Relaxed surfaces of LiTaW3S8 (P63/mmc)

Miller indices refer to the conventional cell with roughly a = 6.4 Å, c = 13.0 Å. A slab's termination, or an adsorbate's site, needn't be the most stable one. Unless it was free, the lattice is the bulk crystal's, which may come from another functional.

A (0001) slab (4 Li, 32 S, 4 Ta and 12 W atoms), relaxed in r2SCAN:
52
Lattice="6.4457 0 0 0 11.1643 0 0 0 28.2003" pbc="T T F"
Li 0 0.005 7.805
S 0 1.907 9.213
S 3.223 1.871 9.219
S 1.591 4.642 9.211
S 4.855 4.642 9.211
S 0 7.432 9.226
S 3.223 7.461 9.212
S 1.647 10.211 9.214
S 4.799 10.211 9.214
Ta 0 0.001 10.783
W 3.223 0.031 10.774
W 1.631 2.788 10.773
W 4.814 2.788 10.773
W 0 5.589 10.775
Ta 3.223 5.581 10.765
W 1.598 8.357 10.776
W 4.848 8.357 10.776
S 0 1.897 12.334
S 3.223 1.865 12.326
S 1.585 4.634 12.338
S 4.861 4.634 12.338
S 0 7.438 12.323
S 3.223 7.472 12.339
S 1.642 10.218 12.335
S 4.804 10.218 12.335
Li 0 0.006 14.106
Li 3.223 5.576 14.094
S 1.638 0.948 15.862
S 4.808 0.948 15.862
S 0 3.717 15.874
S 3.223 3.685 15.866
S 1.581 6.528 15.865
S 4.865 6.528 15.865
S 0 9.274 15.861
S 3.223 9.309 15.877
Ta 0 0.001 17.435
W 1.591 2.795 17.427
W 4.854 2.795 17.427
W 0 5.551 17.426
Ta 3.223 5.581 17.418
W 1.625 8.39 17.425
W 4.821 8.39 17.425
W 3.223 11.158 17.425
S 1.632 0.94 18.99
S 4.814 0.94 18.99
S 0 3.712 18.982
S 3.223 3.675 18.988
S 1.576 6.536 18.986
S 4.87 6.536 18.986
S 0 9.286 18.988
S 3.223 9.314 18.974
Li 3.223 5.577 20.395

A (10-11) slab (4 Li, 32 S, 4 Ta and 12 W atoms), relaxed in r2SCAN with the first 21 atoms held:
52
Lattice="6.4457 0 0 3.2229 14.4242 0 0 0 25.1944" pbc="T T F"
S 6.446 1.617 11.244
S 3.223 1.613 11.277
Ta 3.223 7.038 11.501
W 6.446 7.046 11.48
W 4.815 14.254 11.49
W 8.077 14.254 11.49
S 1.583 5.232 11.769
S 4.863 5.232 11.769
S 4.863 12.096 12.597
S 8.029 12.096 12.597
Li 3.223 10.104 12.788
S 4.863 8.111 12.978
S 8.029 8.111 12.978
S 1.64 0.551 13.806
S 4.806 0.551 13.806
W 1.631 5.953 14.085
W 4.815 5.953 14.085
Ta 3.223 13.17 14.074
W 6.446 13.161 14.095
S 3.223 4.166 14.331
S 6.446 4.17 14.298
S 8.026 9.05 7.119
S 4.851 9.444 7.259
S 4.879 1.625 7.531
S 4.766 14.166 7.503
Li 4.91 11.771 8.15
S 1.578 2.671 8.636
Ta 3.139 0.882 8.942
W 6.47 0.869 9.006
S 3.24 6.507 9.027
W 5.005 8.228 9.048
W 7.886 8.178 9.049
S 6.425 6.319 9.108
S 6.45 13.15 10.044
S 3.21 13.162 10.04
Li 2.971 4.127 10.09
S 3.219 9.278 10.332
S 6.455 9.332 10.525
S 6.446 10.963 15.068
Li 6.297 1.747 15.408
S 3.221 11.008 15.38
S 3.233 7.058 15.562
S 6.426 7.089 15.567
S 6.445 14.044 16.334
W 3.148 4.953 16.496
Ta 6.564 4.962 16.519
W 5.055 12.157 16.546
S 3.22 13.796 16.531
W 7.834 12.155 16.55
S 4.817 3.536 17.357
S 1.699 5.201 18.265
S 6.442 11.428 18.294

A (0001) slab (2 Li, 16 S, 2 Ta and 6 W atoms), relaxed in r2SCAN with the first 13 atoms held:
26
Lattice="6.4457 0 0 -3.2229 5.5822 0 0 0 26.4365" pbc="T T F"
Ta 0 0 10.775
W 3.223 0.022 10.775
W 1.631 2.78 10.775
W 4.815 2.78 10.775
S 0 1.893 12.336
S 3.223 1.861 12.328
S -1.583 4.635 12.336
S 1.583 4.635 12.336
Li 0 0 14.1
S 1.64 0.947 15.864
S 4.806 0.947 15.864
S 0 3.721 15.872
S 3.223 3.689 15.864
Li 0 0 7.844
S 0 1.9 9.206
S 3.223 1.861 9.214
S -1.577 4.632 9.206
S 1.577 4.632 9.206
Ta 0 0 17.432
W -1.602 2.797 17.417
W 1.602 2.797 17.417
W 0 5.571 17.417
S 1.635 0.944 18.977
S 4.811 0.944 18.977
S 0 3.721 18.963
S 3.223 3.694 18.977

A (10-11) slab (8 Li, 64 S, 8 Ta and 24 W atoms), relaxed in r2SCAN:
104
Lattice="12.8915 0 0 3.2229 14.4242 0 0 0 25.1944" pbc="T T F"
S 8.167 11.262 7.027
S 11.363 11.265 7.027
S 4.611 3.117 7.175
S 11.076 3.072 7.166
S 4.91 11.59 7.163
S 14.618 11.571 7.152
S 1.499 4.709 8.162
S 7.961 4.689 8.153
Li 3.298 13.089 8.359
Ta 6.191 3.241 8.933
Ta 12.65 3.23 8.922
S 6.52 8.713 8.888
S 13.019 8.712 8.884
W 8.335 10.359 8.937
W 11.2 10.358 8.936
W 9.641 3.241 8.958
W 3.179 3.252 8.966
S 3.326 8.546 8.979
S 9.768 8.478 8.988
W 4.768 10.427 8.972
W 14.769 10.422 8.968
S 12.805 1.031 9.74
S 3.096 1.096 9.769
S 6.351 1.066 9.753
S 9.528 1.091 9.768
Li 6.737 6.366 9.83
Li 13.183 6.371 9.835
S 6.567 11.46 10.237
S 12.965 11.458 10.232
S 9.766 11.488 10.432
S 3.318 11.527 10.481
S 3.127 3.937 11.17
S 9.597 3.931 11.16
S 12.733 3.949 11.165
S 6.285 3.979 11.167
W 1.503 2.115 11.296
W 4.707 2.1 11.3
W 7.951 2.134 11.294
W 11.161 2.075 11.292
W 3.329 9.218 11.376
Ta 6.559 9.209 11.376
W 9.775 9.187 11.386
Ta 12.99 9.209 11.372
S 4.922 7.401 11.548
S 11.379 7.377 11.543
S 1.746 7.394 11.552
S 8.182 7.371 11.556
S 4.726 14.325 12.286
S 7.974 14.321 12.289
S 11.154 14.341 12.279
S 14.407 14.302 12.292
Li 6.507 12.25 12.608
Li 12.83 12.278 12.586
S 4.93 10.226 12.902
S 8.183 10.187 12.916
S 11.363 10.207 12.905
S 14.611 10.202 12.909
S 1.476 2.71 13.643
S 7.933 2.733 13.638
S 11.192 2.702 13.646
S 4.736 2.727 13.652
Ta 3.124 0.895 13.822
W 6.339 0.917 13.809
Ta 9.556 0.895 13.819
W 12.785 0.885 13.819
W 4.953 8.029 13.902
W 8.163 7.97 13.901
W 11.407 8.004 13.895
W 14.611 7.989 13.898
S 9.829 6.124 14.027
S 3.381 6.155 14.029
S 6.517 6.172 14.034
S 12.987 6.167 14.024
S 3.128 13.001 14.714
S 9.571 13.04 14.762
S 6.372 13.069 14.963
S 12.77 13.068 14.957
Li 2.932 3.733 15.359
Li 9.377 3.738 15.364
S 6.586 9.013 15.426
S 9.764 9.038 15.441
S 13.018 9.008 15.426
S 3.309 9.072 15.455
S 6.346 1.626 16.206
S 12.788 1.558 16.216
W 6.474 6.863 16.236
W 12.935 6.851 16.229
W 4.568 14.106 16.226
W 14.569 14.101 16.223
S 3.095 1.392 16.311
S 9.594 1.391 16.307
Ta 3.464 6.874 16.273
Ta 9.924 6.863 16.261
W 8.137 14.17 16.258
W 11.002 14.169 16.257
Li 3.148 11.439 16.835
S 1.723 5.394 17.032
S 8.153 5.415 17.041
S 5.038 7.032 18.028
S 11.504 6.986 18.02
S 14.427 12.937 18.031
S 4.719 12.956 18.042
S 7.974 13.263 18.167
S 11.17 13.266 18.167

A (11-22) slab (8 Li, 64 S, 8 Ta and 24 W atoms), relaxed in r2SCAN with the first 36 atoms held:
104
Lattice="11.1643 0 0 0 14.7799 0 0 0 26.5009" pbc="T T F"
S 10.218 6.856 11.145
S 6.529 14.246 11.145
W 2.802 0.875 11.818
W 8.384 0.892 11.783
Li 5.582 4.579 11.8
W 2.78 8.265 11.818
W 8.362 8.282 11.783
Li 0 11.969 11.8
S 0.947 2.301 12.456
S 6.529 2.277 12.507
S 4.635 9.691 12.456
S 10.218 9.666 12.507
S 1.861 6.174 12.573
S 7.476 6.166 12.57
S 3.721 13.564 12.573
S 9.271 13.556 12.57
Ta 0 0.181 13.25
W 5.56 0.181 13.25
W 0.022 7.571 13.25
Ta 5.582 7.571 13.25
S 3.721 1.578 13.928
S 9.271 1.586 13.931
S 1.861 8.968 13.928
S 7.476 8.976 13.931
S 4.635 5.451 14.045
S 10.218 5.476 13.994
S 0.947 12.841 14.045
S 6.529 12.866 13.994
Li 0 3.173 14.701
W 2.78 6.877 14.683
W 8.362 6.86 14.718
Li 5.582 10.563 14.701
W 8.384 14.25 14.718
W 2.802 14.267 14.683
S 6.529 0.896 15.356
S 10.218 8.286 15.356
S 2.98 10.612 6.912
S 7.528 10.659 7.051
S 9.209 3.101 7.207
S 3.363 3.687 7.16
Ta 5.222 10.292 7.587
W 5.279 2.714 7.873
S 6.465 0.75 8.041
S 1.079 0.964 8.227
S 4.771 8.103 8.215
S 10.164 8.325 8.156
W 8.149 2.272 8.858
W 8.363 9.614 8.943
W 2.857 2.264 8.984
Li 11.138 5.94 9.015
W 3.052 9.593 9.042
S 6.478 3.832 9.516
S 10.148 11.12 9.469
S 9.321 0.267 9.573
S 0.98 3.73 9.586
S 1.883 7.583 9.634
S 3.731 0.139 9.696
S 7.457 7.56 9.676
S 4.766 11.17 9.682
W 0.036 1.646 10.313
W 5.612 8.97 10.339
Ta 11.148 8.999 10.301
Li 8.472 12.722 10.307
Ta 5.57 1.572 10.398
S 9.287 2.996 10.896
S 1.888 10.395 10.984
S 7.449 10.369 11.005
S 3.676 3.009 11.082
S 4.635 6.871 11.105
S 0.939 14.298 11.075
S 0.947 0.881 15.396
S 1.906 4.743 15.418
S 4.643 8.234 15.426
S 3.694 12.137 15.516
S 9.297 12.163 15.495
S 7.459 4.756 15.605
Ta 0.012 6.18 16.103
W 5.546 6.106 16.188
Li 8.274 9.81 16.194
Ta 5.598 13.534 16.2
W 11.135 13.562 16.162
S 9.289 0.192 16.825
S 1.851 7.614 16.805
S 0.816 11.362 16.819
S 3.699 0.17 16.867
S 4.602 4.022 16.915
S 7.426 7.485 16.927
S 10.268 3.92 16.985
S 6.598 11.412 17.032
Li 5.608 1.813 17.486
W 2.725 5.488 17.516
W 2.531 12.939 17.459
W 8.598 5.481 17.643
W 8.383 12.918 17.558
S 4.503 6.789 18.274
S 6.583 14.207 18.345
S 0.812 14.429 18.286
S 10.281 7.002 18.46
W 0.303 5.038 18.628
Ta 0.36 12.24 18.914
S 2.219 4.066 19.341
S 7.538 4.651 19.294
S 9.219 11.873 19.45
S 2.603 11.92 19.589

A (11-22) slab (8 Li, 64 S, 8 Ta and 24 W atoms), relaxed in r2SCAN with the first 36 atoms held:
104
Lattice="11.1643 0 0 0 14.7799 0 0 0 26.5009" pbc="T T F"
S 10.218 6.856 11.145
S 6.529 14.246 11.145
W 2.802 0.875 11.818
W 8.384 0.892 11.783
Li 5.582 4.579 11.8
W 2.78 8.265 11.818
W 8.362 8.282 11.783
Li 0 11.969 11.8
S 0.947 2.301 12.456
S 6.529 2.277 12.507
S 4.635 9.691 12.456
S 10.218 9.666 12.507
S 1.861 6.174 12.573
S 7.476 6.166 12.57
S 3.721 13.564 12.573
S 9.271 13.556 12.57
Ta 0 0.181 13.25
W 5.56 0.181 13.25
W 0.022 7.571 13.25
Ta 5.582 7.571 13.25
S 3.721 1.578 13.928
S 9.271 1.586 13.931
S 1.861 8.968 13.928
S 7.476 8.976 13.931
S 4.635 5.451 14.045
S 10.218 5.476 13.994
S 0.947 12.841 14.045
S 6.529 12.866 13.994
Li 0 3.173 14.701
W 2.78 6.877 14.683
W 8.362 6.86 14.718
Li 5.582 10.563 14.701
W 8.384 14.25 14.718
W 2.802 14.267 14.683
S 6.529 0.896 15.356
S 10.218 8.286 15.356
S 2.996 10.615 6.907
S 7.536 10.625 7.029
S 3.324 3.624 7.085
S 9.204 3.125 7.212
Ta 5.238 10.286 7.598
W 5.25 2.733 7.872
S 6.452 0.77 8.05
S 1.072 0.967 8.237
S 4.766 8.099 8.22
S 10.155 8.316 8.16
W 8.144 2.286 8.857
W 8.352 9.607 8.944
W 2.881 2.273 8.987
Li 11.128 5.905 9.014
W 3.049 9.599 9.03
S 6.46 3.834 9.521
S 10.138 11.116 9.468
S 9.318 0.277 9.566
S 0.993 3.735 9.593
S 1.881 7.588 9.628
S 3.722 0.139 9.691
S 7.454 7.554 9.678
S 4.763 11.169 9.688
W 0.042 1.647 10.308
W 5.613 8.969 10.34
Ta 11.137 8.997 10.303
Li 8.475 12.746 10.307
Ta 5.566 1.568 10.399
S 9.287 3 10.894
S 1.887 10.395 10.977
S 7.449 10.37 11.007
S 3.679 3.01 11.089
S 4.632 6.872 11.105
S 0.937 14.298 11.076
S 0.95 0.881 15.395
S 1.903 4.742 15.412
S 4.646 8.234 15.425
S 3.695 12.138 15.524
S 9.297 12.163 15.494
S 7.46 4.752 15.607
Ta 0.016 6.185 16.102
W 5.54 6.105 16.192
Li 8.271 9.786 16.194
Ta 5.609 13.535 16.198
W 11.134 13.563 16.161
S 9.293 0.198 16.823
S 1.86 7.614 16.81
S 0.819 11.363 16.812
S 3.701 0.164 16.873
S 4.589 4.017 16.908
S 7.429 7.475 16.935
S 10.287 3.918 16.98
S 6.609 11.416 17.033
Li 5.618 1.847 17.487
W 2.701 5.479 17.514
W 2.533 12.933 17.471
W 8.602 5.466 17.644
W 8.394 12.925 17.557
S 4.51 6.785 18.264
S 6.591 14.217 18.341
S 0.816 14.433 18.281
S 10.295 6.982 18.451
W 0.332 5.019 18.629
Ta 0.344 12.246 18.903
S 7.543 4.627 19.289
S 2.258 4.128 19.416
S 9.211 11.907 19.472
S 2.586 11.917 19.594

A (10-13) slab (6 Li, 48 S, 6 Ta and 18 W atoms), relaxed in r2SCAN with the first 29 atoms held:
78
Lattice="6.4457 0 0 3.2229 21.3856 0 0 0 25.081" pbc="T T F"
S 1.64 3.78 10.688
S 4.806 3.78 10.688
Li 6.446 17.014 10.922
S 1.583 8.863 11.156
S 4.863 8.863 11.156
S 4.806 18.853 11.714
S 8.085 18.853 11.714
Ta 3.223 10.575 11.79
W 6.446 10.593 11.776
S 3.223 13.029 11.835
S 6.446 12.998 11.848
W 4.854 21.277 11.783
W 8.038 21.277 11.783
S 3.223 1.577 12.427
S 6.446 1.556 12.454
Li 6.446 4.136 12.658
S 3.223 6.695 12.888
S 6.446 6.716 12.861
W 1.631 8.381 13.532
W 4.815 8.381 13.532
S 6.446 16.629 13.48
S 3.223 16.659 13.467
W 3.223 19.065 13.539
Ta 6.446 19.082 13.525
S 4.863 10.805 13.601
S 8.029 10.805 13.601
S 4.806 20.795 14.159
S 8.085 20.795 14.159
Li 3.223 12.643 14.393
S 3.223 16.529 7.111
S 6.446 5.637 7.204
S 6.446 16.95 7.382
S 4.838 13.304 7.635
S 8.054 13.304 7.635
Li 6.446 0.137 7.698
S 1.637 1.884 8.137
S 4.808 1.884 8.137
S 3.223 5.631 8.134
W 1.297 4.162 8.439
W 5.149 4.162 8.439
W 3.223 14.875 8.419
Ta 6.446 14.998 8.4
S 3.223 11.085 9.386
S 6.446 11.072 9.411
Li 3.223 7.71 9.461
W 3.223 2.034 10.047
S 3.223 20.958 10.01
S 6.446 21.022 9.987
Ta 6.446 2.025 10.054
W 4.855 12.75 10.07
W 8.036 12.75 10.07
S 4.81 15.233 10.189
S 8.081 15.233 10.189
S 1.613 4.422 14.53
S 4.833 4.422 14.53
W 3.223 6.156 15.224
S 4.853 14.441 15.171
S 8.039 14.441 15.171
W 4.811 16.93 15.249
W 8.081 16.93 15.249
Ta 6.446 6.193 15.261
S 3.223 8.579 15.33
S 6.446 8.636 15.324
S 3.223 18.606 15.903
S 6.446 18.598 15.933
Li 6.446 21.383 15.923
W 1.508 4.069 16.805
W 4.938 4.069 16.805
S 3.223 2.449 16.906
W 6.446 14.822 16.927
Ta 3.223 14.72 16.97
S 1.664 6.35 17.101
S 4.781 6.35 17.101
S 4.837 16.414 17.694
S 8.054 16.414 17.694
S 3.223 12.864 18.129
S 6.446 13.187 18.248
S 6.446 3.413 18.419

A (10-12) slab (6 Li, 48 S, 6 Ta and 18 W atoms), relaxed in r2SCAN:
78
Lattice="6.4457 0 0 0 17.3649 0 0 0 27.7266" pbc="T T F"
S 1.642 4.361 7.248
S 4.804 4.361 7.248
S 0 0.412 7.915
S 3.223 0.458 7.947
Ta 0 2.771 7.904
W 3.223 2.78 7.972
S 1.631 11.212 8.427
S 4.815 11.212 8.427
Li 0 5.527 9.321
S 3.223 7.799 9.31
S 0 8.038 9.263
W 1.607 0.911 9.721
W 4.839 0.911 9.721
W 1.784 9.606 9.853
W 4.662 9.606 9.853
Li 3.223 12.445 9.97
S 1.584 15.864 9.984
S 4.862 15.864 9.984
S 0 2.744 10.214
S 3.223 2.685 10.219
S 0 10.235 11.384
S 1.626 5.948 11.453
S 4.82 5.948 11.453
S 3.223 10.217 11.616
Ta 3.223 16.363 11.737
Ta 0 7.745 11.797
W 3.223 7.744 11.799
W 0 16.353 11.762
S 1.577 0.777 12.129
S 4.869 0.777 12.129
S 3.223 13.942 12.103
S 0 13.972 12.094
S 3.223 4.127 13.532
S 1.625 8.258 13.549
S 4.821 8.258 13.549
S 0 4.109 13.557
W 1.591 14.499 13.83
W 4.855 14.499 13.83
Li 3.223 1.505 13.863
W 1.591 5.875 13.897
W 4.855 5.875 13.897
Li 0 10.187 13.863
S 1.625 12.116 14.178
S 4.821 12.116 14.178
S 3.223 16.247 14.195
S 0 16.265 14.17
S 1.577 2.232 15.598
S 4.869 2.232 15.598
S 0 6.402 15.632
S 3.223 6.432 15.624
Ta 0 12.629 15.93
W 3.223 12.63 15.928
W 0 4.021 15.964
Ta 3.223 4.011 15.989
S 3.223 10.157 16.11
S 0 10.139 16.342
S 1.626 14.426 16.274
S 4.82 14.426 16.274
S 0 0.265 17.513
S 3.223 0.324 17.508
S 1.584 4.511 17.743
S 4.862 4.511 17.743
Li 3.223 7.929 17.756
W 1.784 10.769 17.874
W 4.662 10.769 17.874
W 1.607 2.098 18.006
W 4.839 2.098 18.006
S 3.223 12.575 18.416
Li 0 14.847 18.406
S 0 12.336 18.464
S 1.631 9.163 19.299
S 4.815 9.163 19.299
Ta 0 0.239 19.822
W 3.223 0.229 19.754
S 0 2.597 19.812
S 3.223 2.551 19.779
S 1.642 16.013 20.478
S 4.804 16.013 20.478

A (10-10) slab (4 Li, 32 S, 4 Ta and 12 W atoms), relaxed in r2SCAN with the first 22 atoms held:
52
Lattice="6.4457 0 0 0 13.3003 0 0 0 26.097" pbc="T T F"
W 0 9.975 11.149
Li 3.223 0 11.171
W 0 3.325 11.194
Ta 3.223 3.325 11.171
Li 3.223 6.65 11.171
Ta 3.223 9.975 11.171
S 1.583 8.414 12.118
S 4.863 8.414 12.118
S 1.583 11.537 12.118
S 4.863 11.537 12.118
S 0 1.772 13.032
S 0 4.878 13.032
S 3.223 1.764 13.065
S 3.223 4.886 13.065
W 1.592 3.325 13.951
W 4.854 3.325 13.951
W 1.631 9.975 13.974
W 4.815 9.975 13.974
S 0 8.414 14.86
S 3.223 8.422 14.893
S 0 11.537 14.86
S 3.223 11.528 14.893
S 3.223 4.34 7.134
S 0 2.548 7.204
S 3.223 8.458 7.394
W 1.721 3.337 8.547
W 4.724 3.337 8.547
W 1.847 9.729 8.786
W 4.599 9.729 8.786
S 0 11.283 8.984
S 3.223 11.583 9.213
S 0 8.232 9.335
S 1.608 1.714 10.204
S 4.838 1.714 10.204
S 1.551 4.929 10.198
S 4.895 4.929 10.198
S 1.647 5.022 15.77
S 4.799 5.022 15.77
S 1.594 1.824 15.937
S 4.852 1.824 15.937
W 3.223 3.417 16.631
Ta 0 3.556 16.735
W 3.223 9.963 16.733
Ta 0 9.947 16.797
Li 0 13.037 16.831
S 1.655 8.431 17.746
S 4.791 8.431 17.746
S 1.646 11.503 17.719
S 4.8 11.503 17.719
Li 0 6.649 17.938
S 3.223 3.487 18.735
S 0 4.192 18.855

A (10-10) slab (4 Li, 32 S, 4 Ta and 12 W atoms), relaxed in r2SCAN with the first 22 atoms held:
52
Lattice="6.4457 0 0 0 13.3003 0 0 0 26.097" pbc="T T F"
W 0 9.975 11.149
Li 3.223 0 11.171
W 0 3.325 11.194
Ta 3.223 3.325 11.171
Li 3.223 6.65 11.171
Ta 3.223 9.975 11.171
S 1.583 8.414 12.118
S 4.863 8.414 12.118
S 1.583 11.537 12.118
S 4.863 11.537 12.118
S 0 1.772 13.032
S 0 4.878 13.032
S 3.223 1.764 13.065
S 3.223 4.886 13.065
W 1.592 3.325 13.951
W 4.854 3.325 13.951
W 1.631 9.975 13.974
W 4.815 9.975 13.974
S 0 8.414 14.86
S 3.223 8.422 14.893
S 0 11.537 14.86
S 3.223 11.528 14.893
S 3.223 4.269 7.087
S 0 2.523 7.205
S 3.223 8.459 7.387
W 1.719 3.329 8.55
W 4.726 3.329 8.55
W 1.845 9.731 8.776
W 4.6 9.731 8.776
S 0 11.286 8.998
S 3.223 11.579 9.213
S 0 8.235 9.339
S 1.601 1.708 10.203
S 4.845 1.708 10.203
S 1.556 4.928 10.198
S 4.89 4.928 10.198
S 1.646 5.019 15.772
S 4.8 5.019 15.772
S 1.591 1.821 15.936
S 4.855 1.821 15.936
W 3.223 3.411 16.631
Ta 0 3.556 16.743
W 3.223 9.963 16.736
Ta 0 9.948 16.795
Li 0 13.044 16.821
S 1.654 8.435 17.75
S 4.792 8.435 17.75
S 1.645 11.499 17.722
S 4.8 11.499 17.722
Li 0 6.636 17.938
S 3.223 3.477 18.734
S 0 4.205 18.858

A (11-23) slab (8 Li, 64 S, 8 Ta and 24 W atoms), relaxed in r2SCAN with the first 42 atoms held:
104
Lattice="11.1643 0 0 5.5822 16.4432 0 0 0 24.9807" pbc="T T F"
S 1.861 1.127 10.463
S 7.476 1.121 10.458
S 6.529 9.326 10.481
Li 11.164 6.968 10.724
S 4.635 4.61 10.968
S 10.218 4.577 11.014
S 9.304 12.809 10.986
S 14.853 12.815 10.991
Ta 5.582 2.383 11.376
W 11.187 2.383 11.376
W 8.384 10.617 11.36
W 13.967 10.594 11.392
S 10.218 0.19 11.739
S 4.635 0.156 11.784
S 3.721 8.402 11.766
S 9.271 8.395 11.761
Li 5.582 14.242 12.028
S 1.861 3.639 12.289
S 7.476 3.646 12.294
S 6.529 11.851 12.317
S 12.111 11.885 12.271
W 2.78 1.447 12.664
W 8.362 1.424 12.695
W 5.56 9.658 12.679
Ta 11.164 9.658 12.679
S 6.529 7.464 13.042
S 12.111 7.43 13.088
S 7.476 15.669 13.065
S 13.025 15.676 13.07
Li 5.582 5.073 13.331
S 4.635 2.682 13.62
S 10.218 2.715 13.575
S 3.721 10.914 13.592
S 9.271 10.92 13.598
W 5.605 0.488 13.983
Ta 11.164 0.488 13.983
W 8.384 8.699 13.999
W 13.967 8.721 13.967
S 10.218 14.738 14.345
S 3.689 6.5 14.368
S 9.304 6.507 14.373
S 15.8 14.705 14.391
S 10.546 5.712 6.8
S 8.823 13.82 6.824
S 14.436 13.853 6.792
S 5.101 5.793 6.895
S 1.909 3.078 7.744
S 6.512 11.223 7.691
Ta 10.829 13.109 7.717
S 7.42 3.029 7.785
W 3.193 5.006 7.833
W 8.66 4.979 7.799
S 12.135 11.158 7.754
W 5.169 13.144 7.782
Li 5.617 8.911 8.265
W 5.354 4.244 8.797
Ta 10.97 4.26 8.756
W 8.554 12.421 8.802
W 14.201 12.435 8.767
S 4.612 2.031 9.078
S 10.231 2.027 9.121
S 3.703 10.217 9.132
S 9.309 10.238 9.134
S 12.111 13.826 9.581
S 6.511 13.86 9.559
S 7.418 5.576 9.662
S 13.063 5.614 9.655
Li 11.244 16.161 9.668
W 2.778 3.294 10.107
W 8.363 3.307 10.087
Ta 5.591 11.52 10.095
W 11.144 11.512 10.082
S 12.11 9.34 10.434
S 1.894 1.746 14.896
S 7.447 1.74 14.898
S 12.103 9.947 14.927
S 6.521 9.977 14.881
Ta 5.626 7.73 15.296
W 11.143 7.745 15.268
W 8.384 15.981 15.268
W 13.897 15.989 15.259
Li 10.873 12.164 15.462
S 7.488 13.69 15.488
S 13.042 13.668 15.463
S 12.064 5.468 15.605
S 6.572 5.478 15.671
Li 11.147 3.164 15.892
S 4.656 0.707 16.23
S 3.697 8.941 16.238
S 9.318 8.98 16.221
S 10.233 0.64 16.293
W 2.541 6.789 16.535
W 8.291 6.813 16.513
W 5.893 14.906 16.487
Ta 11.387 14.916 16.525
Li 5.694 10.27 17.189
S 12.054 7.983 17.522
S 7.48 16.223 17.489
S 13.073 16.245 17.503
S 6.581 8.051 17.57
S 10.264 13.397 17.682
S 4.938 13.572 17.867
S 9.319 5.62 17.958
S 3.69 5.749 17.983

A (11-23) slab (8 Li, 64 S, 8 Ta and 24 W atoms), relaxed in r2SCAN with the first 39 atoms held:
104
Lattice="11.1643 0 0 5.5822 16.4432 0 0 0 25.3732" pbc="T T F"
Ta 5.582 6.174 10.998
W 11.187 6.174 10.998
W 8.384 14.407 10.982
W 13.967 14.384 11.014
S 4.635 3.946 11.406
S 10.218 3.98 11.36
S 9.271 12.185 11.383
S 14.886 12.192 11.388
Li 11.164 1.589 11.65
S 7.476 7.436 11.916
S 13.025 7.43 11.911
S 6.529 15.641 11.939
S 12.111 15.675 11.893
W 2.78 5.237 12.285
W 8.362 5.215 12.317
W 5.56 13.448 12.301
Ta 11.164 13.448 12.301
S 1.893 3.016 12.687
S 7.443 3.023 12.692
S 12.111 11.221 12.709
S 6.529 11.254 12.664
Li 5.582 8.863 12.953
S 4.635 6.472 13.242
S 10.218 6.506 13.196
S 9.271 14.71 13.219
S 14.886 14.704 13.214
W 5.605 4.278 13.605
Ta 11.164 4.278 13.605
W 8.384 12.489 13.62
W 13.967 12.512 13.589
S 4.635 2.085 13.967
S 10.218 2.051 14.013
S 3.689 10.29 13.99
S 9.304 10.297 13.995
Li 11.164 16.137 14.256
S 1.893 5.541 14.523
S 7.443 5.534 14.518
S 12.111 13.746 14.546
S 6.529 13.78 14.5
S 9.156 0.533 6.808
S 3.556 0.846 6.809
S 10.062 9.772 7.182
S 5.115 9.867 7.239
S 6.586 14.856 7.423
S 7.527 7.082 7.51
Li 5.531 12.535 7.839
S 13.205 8.329 8.019
W 8.26 16.177 8.407
Ta 10.898 8.177 8.472
W 5.858 8.277 8.516
W 13.795 16.254 8.579
S 10.258 5.895 8.69
S 4.637 6.071 8.664
S 9.436 14.078 8.75
S 14.768 14.093 8.732
S 6.273 0.933 8.808
Li 9.239 11.138 9.02
Li 5.59 3.599 9.112
S 0.955 1.092 9.222
S 7.516 9.396 9.57
Ta 5.621 15.319 9.658
W 2.712 7.068 9.776
W 8.414 7.135 9.757
W 11.233 15.329 9.76
S 12.138 13.126 10.05
S 1.86 4.901 10.052
S 7.472 4.915 10.069
S 6.531 13.1 10.109
S 3.73 0.159 10.523
S 9.287 0.215 10.577
S 4.55 8.447 10.582
S 10.288 8.452 10.715
W 2.788 3.323 14.895
W 8.369 3.367 14.871
Ta 5.584 11.59 14.882
W 11.132 11.554 14.923
S 7.543 1.063 15.244
S 12.097 9.289 15.276
S 1.755 1.058 15.378
S 6.529 9.255 15.396
S 9.31 12.85 15.843
S 4.63 4.585 15.85
S 10.205 4.622 15.908
S 14.855 12.881 15.851
W 8.385 10.72 16.145
Ta 5.509 2.361 16.165
W 10.935 2.406 16.187
Li 11.676 6.849 16.167
W 14.211 10.644 16.207
Li 5.588 14.288 16.726
S 4.828 0.26 16.95
W 8.775 1.605 17.111
S 7.483 3.545 17.245
S 1.883 3.63 17.166
W 5.187 9.974 17.199
S 6.462 11.925 17.243
S 12.177 11.762 17.293
W 2.926 1.545 17.372
Ta 11.025 9.677 17.377
S 10.642 0.794 18.048
S 3.331 9.223 18.175
S 8.888 10.056 18.275
S 11.459 7.734 18.379
S 2.639 1.042 19.433
